Relaxed crystal structures

TiGe2N4 (R-3), relaxed in r2SCAN:
{"group": "R-3", "cell": {"a": 14.083, "c": 9.478}, "sites": [["Ti", "18f", 0.19, 0.977, 0.7508], ["Ge", "18f", 0.1923, 0.9808, 0.4162], ["Ge", "18f", 0.1932, 0.9771, 0.0829], ["N", "18f", 0.208, 0.1209, 0.7502], ["N", "18f", 0.3361, 0.0022, 0.7496], ["N", "18f", 0.1184, 0.9036, 0.9227], ["N", "18f", 0.1198, 0.91, 0.5779]]}

GeCN2 (P2/c), relaxed in r2SCAN:
{"group": "P2/c", "cell": {"a": 4.971, "b": 5.028, "c": 5.778, "beta": 107.1}, "sites": [["Ge", "2e", 0, 0.1841, 0.25], ["C", "2f", 0.5, 0.9173, 0.25], ["N", "4g", 0.2457, 0.9177, 0.153]]}

Ge9N8Se2S4 (Pma2), relaxed in r2SCAN:
{"group": "Pma2", "cell": {"a": 27.117, "b": 5.839, "c": 5.131}, "sites": [["Ge", "2a", 0, 0, 0.516], ["Ge", "4d", 0.1202, 0.1486, 0.3337], ["Ge", "4d", 0.1201, 0.8487, 0.8304], ["Ge", "4d", 0.1743, 0.3479, 0.8337], ["Ge", "4d", 0.1737, 0.6489, 0.3334], ["N", "4d", 0.1348, 0.1255, 0.6809], ["N", "4d", 0.134, 0.8702, 0.1798], ["N", "4d", 0.1583, 0.3725, 0.1788], ["N", "4d", 0.1599, 0.6256, 0.6814], ["S", "4d", 0.0426, 0.2416, 0.2634], ["S", "4d", 0.0432, 0.7405, 0.7408], ["Se", "2c", 0.25, 0.2087, 0.6776], ["Se", "2c", 0.25, 0.7808, 0.1739]]}
